Relaxed point defects in BSe (P63/mmc)

Each is one defect in a periodic cell, named by the atoms that it adds and removes. Nearby atoms may have rearranged, and its site needn't be the most stable one. Unless it was free, the lattice is the bulk crystal's, which may come from another functional.

One B vacancy (B35Se36, charge -3), relaxed in r2SCAN+rVV10:
71
Lattice="9.7105 0 0 4.8552 8.4095 0 0 0 14.3298" pbc="T T T"
Se 9.716 3.799 1.736
Se 8.055 0.925 1.758
Se 1.612 0.965 1.829
Se 4.841 0.955 1.813
Se 3.231 3.732 1.81
Se 6.491 3.726 1.798
Se 8.066 6.546 1.813
Se 11.346 6.533 1.811
Se 4.855 6.576 1.801
B 3.208 1.829 2.723
B 6.498 1.825 2.701
B 4.861 4.683 2.698
B 8.149 4.653 2.691
B 11.275 4.668 2.701
B 6.481 7.547 2.711
B 9.703 7.472 2.706
B 12.925 7.532 2.701
B 3.238 1.858 4.432
B 6.488 1.855 4.41
B 4.862 4.677 4.406
B 8.11 4.654 4.399
B 11.319 4.663 4.409
B 6.474 7.489 4.416
B 9.709 7.469 4.419
B 12.946 7.49 4.409
B 9.727 1.854 4.571
Se 3.241 3.741 5.346
Se 6.482 3.735 5.337
Se 4.858 6.546 5.344
Se 1.656 0.912 5.433
Se 4.868 0.932 5.367
Se 8.082 0.92 5.414
Se 9.716 3.752 5.409
Se 8.096 6.529 5.357
Se 11.334 6.536 5.355
Se 3.234 1.865 8.965
Se 6.469 1.862 8.967
Se 9.711 1.86 8.966
Se 4.856 4.672 8.963
Se 8.097 4.667 8.955
Se 11.321 4.669 8.952
Se 6.478 7.472 8.962
Se 9.7 7.467 8.958
Se 12.941 7.47 8.964
B 1.62 0.934 9.904
B 4.853 0.93 9.904
B 8.086 0.934 9.906
B 3.246 3.746 9.906
B 6.456 3.735 9.902
B 9.714 3.742 9.899
B 4.846 6.549 9.902
B 8.099 6.545 9.897
B 11.331 6.545 9.897
B 1.617 0.936 11.611
B 4.854 0.934 11.611
B 8.087 0.935 11.611
B 3.243 3.744 11.608
B 6.457 3.734 11.604
B 9.712 3.739 11.608
B 4.844 6.548 11.603
B 8.093 6.545 11.602
B 11.328 6.542 11.602
Se 6.465 1.865 12.55
Se 4.852 4.674 12.548
Se 8.088 4.668 12.543
Se 11.324 4.669 12.549
Se 6.473 7.47 12.545
Se 9.702 7.461 12.547
Se 12.94 7.47 12.546
Se 3.234 1.863 12.558
Se 9.709 1.864 12.552

One Se vacancy (B36Se35, charge +2), loosely relaxed in r2SCAN+rVV10:
71
Lattice="9.7105 0 0 4.8552 8.4095 0 0 0 14.3298" pbc="T T T"
Se 1.622 0.937 1.781
Se 4.858 0.943 1.782
Se 8.097 0.938 1.784
Se 3.243 3.74 1.78
Se 6.479 3.742 1.781
Se 9.715 3.739 1.781
Se 4.859 6.545 1.786
Se 8.094 6.545 1.788
Se 11.332 6.543 1.786
B 3.236 1.87 2.714
B 6.477 1.87 2.711
B 9.714 1.869 2.711
B 4.858 4.673 2.71
B 8.095 4.67 2.711
B 11.333 4.669 2.71
B 6.475 7.48 2.715
B 9.713 7.479 2.707
B 12.95 7.478 2.714
B 3.236 1.872 4.428
B 6.479 1.872 4.426
B 9.715 1.872 4.423
B 4.857 4.676 4.427
B 8.096 4.673 4.428
B 11.331 4.672 4.426
B 6.475 7.482 4.43
B 9.713 7.481 4.426
B 12.949 7.48 4.429
Se 1.621 0.943 5.366
Se 4.86 0.943 5.356
Se 8.102 0.944 5.359
Se 3.244 3.741 5.359
Se 6.477 3.741 5.357
Se 9.716 3.739 5.359
Se 4.861 6.547 5.359
Se 8.098 6.546 5.354
Se 11.333 6.543 5.353
Se 3.199 1.872 8.923
Se 6.508 1.883 8.927
Se 8.098 4.635 8.924
Se 11.315 4.634 8.924
Se 4.842 4.663 8.946
Se 6.446 7.5 8.934
Se 9.701 7.471 8.92
Se 12.971 7.49 8.936
B 4.857 0.907 9.886
B 3.223 3.727 9.919
B 6.472 3.74 9.918
B 4.857 6.535 9.919
B 8.102 6.548 9.882
B 11.305 6.554 9.887
B 1.909 0.762 9.986
B 7.807 0.767 9.976
B 9.705 4.079 9.979
B 1.63 0.92 11.618
B 4.858 0.939 11.609
B 8.082 0.923 11.611
B 3.232 3.737 11.627
B 6.464 3.74 11.627
B 9.707 3.752 11.613
B 4.858 6.531 11.628
B 8.082 6.533 11.605
B 11.328 6.534 11.61
Se 9.708 1.871 12.457
Se 9.702 7.469 12.531
Se 12.945 7.463 12.548
Se 3.237 1.865 12.551
Se 6.475 1.867 12.552
Se 4.844 4.665 12.572
Se 8.082 4.667 12.553
Se 11.325 4.67 12.561
Se 6.473 7.465 12.559

One Se vacancy (B36Se35, charge -2), loosely relaxed in r2SCAN+rVV10:
71
Lattice="9.7105 0 0 4.8552 8.4095 0 0 0 14.3298" pbc="T T T"
Se 1.616 0.933 1.771
Se 4.858 0.934 1.783
Se 8.103 0.935 1.771
Se 3.244 3.738 1.777
Se 6.472 3.737 1.774
Se 9.713 3.738 1.779
Se 4.858 6.549 1.775
Se 8.092 6.54 1.793
Se 11.334 6.542 1.794
B 3.257 1.873 2.73
B 6.46 1.863 2.728
B 9.712 1.862 2.714
B 4.85 4.664 2.726
B 8.09 4.665 2.723
B 11.337 4.669 2.728
B 6.472 7.476 2.722
B 9.716 7.476 2.731
B 12.947 7.477 2.723
B 3.254 1.871 4.428
B 6.458 1.865 4.426
B 9.715 1.861 4.424
B 4.852 4.667 4.428
B 8.092 4.67 4.431
B 11.335 4.668 4.431
B 6.473 7.476 4.432
B 9.712 7.476 4.431
B 12.949 7.477 4.431
Se 1.612 0.933 5.387
Se 4.856 0.938 5.378
Se 8.108 0.938 5.376
Se 3.242 3.738 5.377
Se 6.477 3.739 5.374
Se 9.71 3.732 5.371
Se 4.861 6.547 5.375
Se 8.091 6.544 5.374
Se 11.333 6.542 5.365
Se 6.568 1.858 8.947
Se 9.699 7.465 8.946
Se 12.989 7.527 8.948
Se 3.141 1.858 8.96
Se 4.858 4.649 8.961
Se 11.302 4.635 8.965
Se 8.124 4.653 8.98
Se 6.447 7.526 8.958
B 1.674 0.873 9.94
B 4.834 0.932 9.868
B 8.081 0.898 9.915
B 3.22 3.722 9.885
B 6.504 3.716 9.887
B 4.857 6.55 9.882
B 8.067 6.513 9.871
B 11.319 6.505 9.868
B 9.713 4.034 9.998
B 1.604 0.931 11.592
B 4.835 0.924 11.571
B 8.124 0.939 11.594
B 3.229 3.73 11.595
B 6.484 3.726 11.594
B 9.713 3.807 11.595
B 4.852 6.541 11.591
B 8.08 6.525 11.585
B 11.317 6.514 11.576
Se 3.229 1.865 12.543
Se 6.469 1.851 12.518
Se 4.85 4.656 12.523
Se 6.464 7.468 12.54
Se 9.703 7.462 12.525
Se 12.94 7.47 12.526
Se 9.697 1.855 12.594
Se 8.07 4.669 12.557
Se 11.347 4.67 12.56

One Se vacancy (B36Se35, charge +1, atomic moments summing to 0.4 μB), loosely relaxed in r2SCAN+rVV10:
71
Lattice="9.7105 0 0 4.8552 8.4095 0 0 0 14.3298" pbc="T T T"
Se 1.623 0.94 1.78
Se 4.861 0.941 1.783
Se 8.097 0.939 1.782
Se 3.24 3.742 1.783
Se 6.483 3.744 1.784
Se 9.717 3.737 1.78
Se 4.861 6.545 1.788
Se 8.095 6.545 1.785
Se 11.331 6.545 1.783
B 3.239 1.871 2.72
B 6.478 1.873 2.72
B 9.713 1.869 2.719
B 4.859 4.673 2.719
B 8.099 4.673 2.72
B 11.33 4.674 2.719
B 6.477 7.481 2.721
B 9.712 7.479 2.719
B 12.949 7.478 2.719
B 3.24 1.872 4.429
B 6.481 1.874 4.43
B 9.713 1.87 4.427
B 4.86 4.676 4.428
B 8.098 4.674 4.429
B 11.33 4.674 4.429
B 6.474 7.48 4.43
B 9.712 7.477 4.429
B 12.952 7.479 4.429
Se 1.623 0.943 5.367
Se 4.863 0.939 5.363
Se 8.1 0.939 5.37
Se 3.243 3.745 5.363
Se 6.481 3.746 5.368
Se 9.717 3.738 5.368
Se 4.86 6.545 5.37
Se 8.094 6.545 5.365
Se 11.335 6.545 5.364
Se 3.185 1.868 8.927
Se 6.509 1.864 8.926
Se 8.104 4.637 8.93
Se 11.304 4.623 8.929
Se 6.45 7.499 8.934
Se 9.707 7.469 8.913
Se 12.967 7.5 8.928
Se 4.852 4.666 8.957
B 4.855 0.91 9.88
B 3.224 3.728 9.907
B 6.479 3.725 9.907
B 4.85 6.545 9.909
B 8.101 6.547 9.878
B 11.312 6.55 9.879
B 1.866 0.784 9.972
B 7.868 0.802 9.959
B 9.704 4.035 9.977
B 1.634 0.914 11.616
B 4.854 0.933 11.597
B 8.068 0.919 11.608
B 3.227 3.732 11.613
B 6.47 3.729 11.612
B 9.703 3.761 11.62
B 4.848 6.545 11.615
B 8.087 6.536 11.595
B 11.328 6.536 11.595
Se 9.704 1.864 12.447
Se 4.848 4.669 12.541
Se 9.706 7.47 12.532
Se 3.24 1.863 12.554
Se 6.461 1.863 12.56
Se 8.073 4.675 12.558
Se 11.328 4.677 12.56
Se 6.473 7.458 12.56
Se 12.933 7.465 12.559

One Se vacancy (B36Se35, charge -1, atomic moments summing to 0.5 μB), loosely relaxed in r2SCAN+rVV10:
71
Lattice="9.7105 0 0 4.8552 8.4095 0 0 0 14.3298" pbc="T T T"
Se 1.623 0.934 1.786
Se 4.86 0.934 1.793
Se 8.095 0.934 1.786
Se 3.241 3.74 1.79
Se 6.479 3.74 1.789
Se 9.715 3.74 1.786
Se 4.859 6.542 1.785
Se 8.095 6.543 1.789
Se 11.333 6.543 1.79
B 3.236 1.868 2.728
B 6.477 1.869 2.728
B 9.712 1.868 2.723
B 4.858 4.673 2.728
B 8.097 4.672 2.728
B 11.328 4.672 2.729
B 6.474 7.475 2.728
B 9.711 7.473 2.731
B 12.95 7.475 2.729
B 3.236 1.866 4.437
B 6.477 1.868 4.436
B 9.713 1.866 4.431
B 4.858 4.671 4.436
B 8.096 4.672 4.437
B 11.328 4.671 4.438
B 6.476 7.477 4.436
B 9.71 7.475 4.439
B 12.95 7.477 4.437
Se 1.621 0.937 5.379
Se 4.86 0.937 5.377
Se 8.098 0.938 5.377
Se 3.24 3.739 5.373
Se 6.48 3.74 5.374
Se 9.714 3.733 5.376
Se 4.861 6.543 5.373
Se 8.094 6.543 5.377
Se 11.333 6.543 5.375
Se 6.536 1.867 8.94
Se 9.701 7.469 8.936
Se 12.973 7.518 8.948
Se 3.167 1.865 8.953
Se 11.297 4.627 8.958
Se 4.851 4.66 8.956
Se 8.116 4.65 8.972
Se 6.458 7.507 8.968
B 1.714 0.861 9.94
B 4.844 0.938 9.861
B 8.037 0.896 9.917
B 3.22 3.726 9.885
B 6.488 3.726 9.884
B 4.853 6.549 9.883
B 8.069 6.529 9.87
B 11.329 6.527 9.863
B 9.702 3.923 9.963
B 1.618 0.928 11.596
B 4.85 0.932 11.57
B 8.106 0.939 11.592
B 3.23 3.733 11.593
B 6.474 3.734 11.592
B 9.706 3.758 11.602
B 4.85 6.538 11.592
B 8.078 6.534 11.584
B 11.33 6.535 11.574
Se 3.241 1.867 12.532
Se 6.466 1.863 12.521
Se 9.705 1.867 12.549
Se 4.846 4.662 12.524
Se 8.073 4.674 12.545
Se 11.336 4.678 12.54
Se 6.462 7.463 12.537
Se 9.704 7.467 12.514
Se 12.942 7.47 12.528

One interstitial B atom (B37Se36, charge -1), loosely relaxed in r2SCAN+rVV10:
73
Lattice="9.7105 0 0 4.8552 8.4095 0 0 0 14.3298" pbc="T T T"
Se 2.077 1.22 0.826
Se 4.917 0.928 1.872
Se 6.451 3.743 1.929
Se 9.674 3.658 1.941
Se 3.248 3.822 1.877
Se 11.259 6.519 1.89
Se 7.992 6.57 1.944
Se 8.073 0.915 1.973
Se 4.814 6.562 1.971
B 1.21 0.715 2.436
B 3.196 1.859 2.564
B 11.269 4.641 2.812
B 9.638 7.462 2.812
B 6.473 1.862 2.86
B 4.835 4.699 2.861
B 8.068 4.671 2.858
B 12.871 7.448 2.864
B 9.677 1.753 2.962
B 6.35 7.533 2.96
B 3.083 1.794 4.348
B 11.257 4.642 4.521
B 9.635 7.447 4.52
B 9.586 1.847 4.646
B 6.409 1.856 4.554
B 4.798 4.649 4.555
B 8.033 4.655 4.565
B 6.382 7.405 4.644
B 12.866 7.445 4.574
Se 4.733 0.931 5.376
Se 3.159 3.653 5.377
Se 1.556 0.918 5.518
Se 6.41 3.719 5.505
Se 9.647 3.733 5.519
Se 8.042 6.513 5.523
Se 11.25 6.509 5.469
Se 7.978 0.893 5.552
Se 4.75 6.492 5.55
Se 3.281 1.879 8.903
Se 6.518 1.881 8.9
Se 9.748 1.876 8.911
Se 4.901 4.685 8.895
Se 8.13 4.682 8.917
Se 11.363 4.687 8.898
Se 6.513 7.483 8.909
Se 9.752 7.475 8.897
Se 12.983 7.478 8.91
B 1.663 0.946 9.838
B 4.911 0.937 9.82
B 8.131 0.94 9.84
B 6.515 3.749 9.847
B 9.754 3.749 9.846
B 3.28 3.764 9.819
B 11.368 6.55 9.85
B 4.895 6.551 9.841
B 8.135 6.553 9.848
B 4.922 0.939 11.519
B 8.137 0.943 11.544
B 1.672 0.952 11.545
B 3.287 3.769 11.518
B 4.898 6.555 11.546
B 6.522 3.75 11.554
B 9.757 3.751 11.554
B 11.369 6.549 11.558
B 8.138 6.552 11.556
Se 3.322 1.901 12.407
Se 6.521 1.874 12.483
Se 9.748 1.878 12.481
Se 4.897 4.688 12.48
Se 8.138 4.683 12.499
Se 11.377 4.676 12.493
Se 6.515 7.485 12.482
Se 9.75 7.491 12.493
Se 12.988 7.485 12.493

One interstitial B atom (B37Se36, charge -3), loosely relaxed in r2SCAN+rVV10:
73
Lattice="9.7105 0 0 4.8552 8.4095 0 0 0 14.3298" pbc="T T T"
Se 1.589 0.912 0.435
Se 11.293 6.515 1.941
Se 4.78 0.928 1.972
Se 8.104 0.92 1.973
Se 3.193 3.674 1.971
Se 6.441 3.719 1.962
Se 9.693 3.672 1.981
Se 4.847 6.556 1.974
Se 8.027 6.557 1.985
B 1.597 0.924 2.434
B 9.845 1.738 2.95
B 6.442 1.825 2.875
B 11.295 4.633 2.858
B 4.8 4.663 2.875
B 8.078 4.662 2.875
B 9.665 7.461 2.856
B 12.916 7.456 2.856
B 3.042 1.753 2.951
B 6.428 7.653 2.953
B 3.202 1.843 4.635
B 6.443 1.838 4.578
B 9.677 1.839 4.633
B 11.294 4.638 4.57
B 4.814 4.652 4.578
B 8.062 4.652 4.577
B 6.433 7.464 4.637
B 9.668 7.458 4.568
B 12.91 7.451 4.568
Se 4.837 0.907 5.536
Se 8.048 0.899 5.534
Se 3.204 3.728 5.535
Se 6.44 3.716 5.503
Se 9.676 3.728 5.533
Se 4.804 6.515 5.53
Se 8.07 6.515 5.53
Se 11.291 6.516 5.491
Se 1.583 0.918 5.638
Se 12.957 7.488 8.85
Se 3.252 1.881 8.883
Se 6.495 1.893 8.864
Se 9.733 1.88 8.872
Se 4.882 4.679 8.863
Se 8.112 4.685 8.86
Se 11.348 4.696 8.856
Se 6.493 7.498 8.878
Se 9.738 7.486 8.858
B 4.89 0.947 9.8
B 8.103 0.944 9.797
B 1.636 0.954 9.837
B 3.257 3.766 9.8
B 6.502 3.757 9.814
B 9.735 3.764 9.797
B 4.864 6.552 9.794
B 8.124 6.554 9.797
B 11.352 6.559 9.814
B 4.891 0.958 11.493
B 8.093 0.955 11.49
B 3.268 3.761 11.494
B 6.502 3.756 11.516
B 9.731 3.765 11.49
B 4.867 6.543 11.486
B 8.122 6.554 11.49
B 11.353 6.559 11.517
B 1.636 0.95 11.552
Se 3.287 1.901 12.449
Se 6.49 1.879 12.443
Se 9.691 1.912 12.443
Se 4.871 4.687 12.436
Se 8.122 4.694 12.445
Se 6.494 7.44 12.439
Se 11.348 4.682 12.451
Se 9.726 7.495 12.452
Se 12.974 7.498 12.451

One interstitial B atom (B37Se36, charge +2, atomic moments summing to 0.7 μB), loosely relaxed in r2SCAN+rVV10:
73
Lattice="9.7105 0 0 4.8552 8.4095 0 0 0 14.3298" pbc="T T T"
B 9.674 0.113 -0.001
Se 4.854 0.936 1.727
Se 3.233 3.747 1.733
Se 6.479 3.749 1.725
Se 8.094 6.548 1.746
Se 11.331 6.547 1.748
Se 1.586 0.921 1.78
Se 8.128 0.918 1.79
Se 9.712 3.747 1.751
Se 4.856 6.561 1.78
B 3.272 1.897 2.662
B 6.431 1.898 2.657
B 9.712 1.893 2.712
B 4.853 4.637 2.676
B 8.09 4.677 2.688
B 11.328 4.677 2.692
B 6.482 7.464 2.706
B 9.71 7.479 2.688
B 12.938 7.459 2.709
B 3.223 1.867 4.381
B 6.484 1.867 4.378
B 9.709 1.88 4.422
B 4.853 4.677 4.39
B 8.09 4.679 4.398
B 11.326 4.679 4.403
B 6.474 7.474 4.416
B 9.708 7.476 4.397
B 12.944 7.473 4.42
Se 1.62 0.939 5.336
Se 4.856 0.946 5.301
Se 8.09 0.942 5.334
Se 3.239 3.738 5.314
Se 6.474 3.738 5.315
Se 9.71 3.751 5.34
Se 4.858 6.539 5.34
Se 8.096 6.546 5.341
Se 11.326 6.547 5.342
Se 3.242 1.859 8.987
Se 6.47 1.861 8.986
Se 9.712 1.865 8.992
Se 4.858 4.658 8.995
Se 8.097 4.663 9.018
Se 11.327 4.665 9.023
Se 6.477 7.46 8.997
Se 9.714 7.46 9.023
Se 12.949 7.462 8.994
B 1.626 0.928 9.908
B 4.86 0.928 9.931
B 8.091 0.93 9.906
B 3.243 3.726 9.93
B 6.478 3.727 9.933
B 9.715 3.723 9.948
B 4.859 6.528 9.918
B 8.09 6.536 9.948
B 11.344 6.538 9.949
B 1.641 0.929 11.619
B 4.858 0.926 11.64
B 8.075 0.933 11.615
B 3.241 3.729 11.64
B 6.476 3.73 11.643
B 4.862 6.519 11.631
B 9.713 3.782 11.665
B 8.13 6.515 11.667
B 11.296 6.513 11.668
Se 9.712 1.826 12.536
Se 3.238 1.858 12.581
Se 6.474 1.859 12.582
Se 4.856 4.66 12.583
Se 8.085 4.661 12.608
Se 11.337 4.661 12.602
Se 6.454 7.481 12.553
Se 9.712 7.47 12.6
Se 12.976 7.486 12.554

One interstitial B atom (B37Se36, charge -2, atomic moments summing to 0.6 μB), loosely relaxed in r2SCAN+rVV10:
73
Lattice="9.7105 0 0 4.8552 8.4095 0 0 0 14.3298" pbc="T T T"
Se 1.588 0.718 0.502
Se 11.298 6.524 1.946
Se 4.781 0.934 1.974
Se 8.109 0.928 1.975
Se 3.198 3.679 1.99
Se 6.447 3.723 1.963
Se 9.696 3.673 1.99
Se 4.847 6.556 1.971
Se 8.041 6.553 1.97
B 1.599 0.988 2.432
B 6.445 1.83 2.875
B 11.298 4.644 2.867
B 4.809 4.668 2.876
B 8.082 4.668 2.872
B 9.672 7.468 2.859
B 12.919 7.465 2.859
B 6.435 7.64 2.917
B 3.068 1.769 2.96
B 9.827 1.75 2.958
B 3.215 1.862 4.645
B 6.447 1.851 4.58
B 9.679 1.854 4.642
B 4.826 4.665 4.579
B 8.065 4.664 4.574
B 11.3 4.655 4.577
B 6.443 7.5 4.617
B 9.678 7.468 4.57
B 12.918 7.467 4.57
Se 4.844 0.917 5.539
Se 8.053 0.916 5.539
Se 3.214 3.749 5.541
Se 6.449 3.728 5.508
Se 9.679 3.743 5.534
Se 4.822 6.537 5.518
Se 8.067 6.534 5.516
Se 11.302 6.531 5.5
Se 1.594 0.931 5.635
Se 3.251 1.877 8.868
Se 6.487 1.88 8.874
Se 9.721 1.877 8.868
Se 4.874 4.675 8.855
Se 8.101 4.676 8.857
Se 11.343 4.691 8.862
Se 6.487 7.483 8.861
Se 9.731 7.486 8.865
Se 12.952 7.484 8.864
B 1.634 0.945 9.804
B 4.873 0.945 9.809
B 8.105 0.943 9.808
B 6.49 3.748 9.813
B 3.254 3.757 9.793
B 9.727 3.758 9.792
B 4.861 6.544 9.788
B 8.118 6.545 9.787
B 11.344 6.555 9.819
B 1.633 0.942 11.512
B 8.106 0.949 11.511
B 4.872 0.951 11.511
B 6.49 3.746 11.518
B 3.26 3.751 11.49
B 9.725 3.752 11.489
B 4.868 6.537 11.484
B 8.111 6.542 11.483
B 11.344 6.558 11.525
Se 3.261 1.896 12.438
Se 9.71 1.899 12.435
Se 4.862 4.682 12.442
Se 8.113 4.682 12.441
Se 11.343 4.676 12.442
Se 6.49 7.44 12.401
Se 6.487 1.874 12.457
Se 9.712 7.488 12.456
Se 12.975 7.486 12.459

One interstitial Se atom (B36Se37, charge +2), loosely relaxed in r2SCAN+rVV10:
73
Lattice="9.7105 0 0 4.8552 8.4095 0 0 0 14.3298" pbc="T T T"
Se 1.908 0.848 1.657
Se 8.004 0.986 1.694
Se 9.811 3.76 1.71
Se 4.959 6.54 1.738
Se 8.246 6.468 1.727
Se 4.92 0.912 1.75
Se 3.32 3.743 1.763
Se 6.522 3.752 1.786
Se 11.42 6.519 1.769
B 3.365 1.873 2.686
B 6.45 1.88 2.731
B 11.411 4.643 2.727
B 4.915 4.692 2.71
B 8.173 4.683 2.714
B 6.689 7.315 2.671
B 9.805 7.448 2.717
B 13.026 7.47 2.702
B 9.054 2.341 2.858
Se 10.156 0.808 3.476
B 3.36 1.877 4.4
B 4.906 4.701 4.417
B 8.156 4.682 4.445
B 11.408 4.652 4.428
B 6.683 7.332 4.429
B 9.801 7.45 4.426
B 13.03 7.477 4.425
B 6.44 1.875 4.452
B 8.851 2.455 4.463
Se 1.84 0.891 5.358
Se 4.885 0.915 5.391
Se 3.318 3.737 5.36
Se 6.499 3.765 5.386
Se 8.225 6.494 5.419
Se 11.425 6.529 5.374
Se 4.962 6.559 5.378
Se 7.996 0.957 5.526
Se 9.808 3.8 5.533
Se 3.213 1.846 8.974
Se 6.451 1.849 8.971
Se 9.688 1.847 8.97
Se 4.833 4.652 8.968
Se 8.069 4.651 8.965
Se 11.306 4.652 8.972
Se 6.453 7.455 8.968
Se 9.691 7.451 8.97
Se 12.926 7.456 8.966
B 1.598 0.914 9.901
B 4.837 0.911 9.901
B 8.071 0.915 9.901
B 3.217 3.72 9.903
B 6.454 3.721 9.901
B 9.689 3.72 9.901
B 4.834 6.522 9.9
B 8.074 6.521 9.899
B 11.313 6.523 9.902
B 1.598 0.914 11.611
B 4.839 0.911 11.614
B 8.073 0.916 11.61
B 3.217 3.722 11.617
B 6.453 3.72 11.61
B 9.691 3.719 11.611
B 4.835 6.522 11.612
B 8.075 6.52 11.61
B 11.312 6.521 11.613
Se 3.214 1.844 12.542
Se 6.454 1.85 12.541
Se 9.689 1.847 12.542
Se 4.834 4.653 12.546
Se 8.07 4.65 12.543
Se 11.306 4.65 12.547
Se 6.453 7.455 12.54
Se 9.692 7.451 12.543
Se 12.926 7.457 12.544

One interstitial Se atom (B36Se37, charge -2), relaxed in r2SCAN+rVV10:
73
Lattice="9.7105 0 0 4.8552 8.4095 0 0 0 14.3298" pbc="T T T"
Se 0.001 0 0.001
Se 1.664 0.96 2.012
Se 8.048 0.968 2.016
Se 6.455 3.724 2.048
Se 9.716 3.733 1.982
Se 4.862 6.481 2.016
Se 8.092 6.546 1.981
Se 11.339 6.544 1.985
Se 4.858 0.96 2.057
Se 3.262 3.722 2.055
B 9.711 1.861 2.914
B 8.088 4.668 2.916
B 11.335 4.668 2.921
B 6.47 7.476 2.912
B 9.712 7.477 2.922
B 12.954 7.477 2.913
B 3.268 1.88 3.026
B 6.447 1.872 3.024
B 4.849 4.643 3.022
B 9.712 1.862 4.618
B 8.09 4.668 4.62
B 11.334 4.667 4.625
B 6.472 7.475 4.616
B 9.711 7.475 4.626
B 12.951 7.473 4.617
B 3.262 1.878 4.701
B 6.453 1.877 4.698
B 4.855 4.644 4.697
Se 9.713 3.738 5.542
Se 8.095 6.538 5.542
Se 11.332 6.539 5.544
Se 1.613 0.926 5.574
Se 4.861 0.913 5.622
Se 8.108 0.924 5.575
Se 3.222 3.744 5.62
Se 6.496 3.744 5.611
Se 4.858 6.549 5.574
Se 8.072 4.663 8.719
Se 11.345 4.663 8.71
Se 9.707 7.495 8.709
Se 3.234 1.869 8.787
Se 6.472 1.869 8.79
Se 9.709 1.858 8.757
Se 4.854 4.67 8.789
Se 6.459 7.484 8.755
Se 12.954 7.481 8.757
B 9.712 3.763 9.634
B 8.114 6.531 9.633
B 11.305 6.53 9.63
B 1.616 0.934 9.714
B 4.856 0.933 9.705
B 8.095 0.933 9.716
B 3.233 3.741 9.706
B 6.478 3.74 9.71
B 4.855 6.547 9.713
B 9.718 3.765 11.309
B 8.12 6.536 11.306
B 11.299 6.528 11.305
B 1.612 0.931 11.418
B 4.855 0.931 11.409
B 8.097 0.932 11.418
B 3.232 3.74 11.41
B 6.479 3.74 11.415
B 4.856 6.548 11.417
Se 3.228 1.863 12.346
Se 9.705 1.928 12.315
Se 4.852 4.676 12.348
Se 8.112 4.685 12.282
Se 11.305 4.686 12.275
Se 6.52 7.44 12.316
Se 9.709 7.448 12.274
Se 12.903 7.448 12.319
Se 6.476 1.862 12.35

One interstitial Se atom (B36Se37, charge -4), loosely relaxed in r2SCAN+rVV10:
73
Lattice="9.7105 0 0 4.8552 8.4095 0 0 0 14.3298" pbc="T T T"
Se 1.759 1.281 0.948
Se 4.69 6.387 1.685
Se 8.001 6.525 1.717
Se 7.968 0.931 1.779
Se 4.702 0.962 1.843
Se 3.166 3.729 1.821
Se 6.383 3.711 1.839
Se 9.634 3.766 1.762
Se 11.208 6.552 1.822
B 2.963 1.843 2.672
B 6.358 1.823 2.739
B 4.726 4.627 2.74
B 8.047 4.677 2.729
B 11.261 4.657 2.735
B 6.313 6.887 2.742
B 12.918 7.449 2.731
B 9.548 7.491 2.726
B 9.031 2.235 2.832
Se 1.074 0.19 3.545
B 6.358 1.824 4.439
B 9.044 2.234 4.384
B 4.726 4.632 4.437
B 8.045 4.684 4.446
B 11.259 4.66 4.445
B 6.308 6.902 4.394
B 12.916 7.449 4.436
B 9.547 7.494 4.434
B 2.962 1.846 4.503
Se 4.702 0.959 5.326
Se 6.381 3.714 5.339
Se 11.208 6.558 5.343
Se 7.966 0.926 5.403
Se 3.165 3.731 5.36
Se 9.626 3.789 5.428
Se 7.986 6.54 5.433
Se 4.697 6.402 5.474
Se 1.733 1.262 6.168
Se 3.398 1.898 8.937
Se 6.607 1.893 8.948
Se 9.84 1.881 8.948
Se 11.461 4.681 8.941
Se 6.604 7.497 8.948
Se 9.848 7.494 8.948
Se 4.992 4.692 8.95
Se 8.229 4.695 8.955
Se 13.071 7.493 8.953
B 1.767 0.967 9.888
B 5.017 0.961 9.901
B 8.208 0.954 9.9
B 3.38 3.757 9.893
B 6.611 3.763 9.893
B 9.846 3.751 9.892
B 4.991 6.568 9.895
B 8.225 6.57 9.896
B 11.46 6.555 9.895
B 1.766 0.967 11.606
B 5.018 0.96 11.585
B 8.207 0.956 11.591
B 3.381 3.756 11.594
B 6.61 3.764 11.595
B 9.847 3.75 11.599
B 4.992 6.569 11.594
B 8.225 6.57 11.597
B 11.46 6.555 11.599
Se 6.606 1.895 12.54
Se 9.838 1.883 12.546
Se 4.99 4.693 12.533
Se 8.23 4.695 12.536
Se 6.603 7.495 12.544
Se 9.848 7.497 12.54
Se 13.074 7.497 12.54
Se 3.396 1.897 12.552
Se 11.461 4.681 12.55
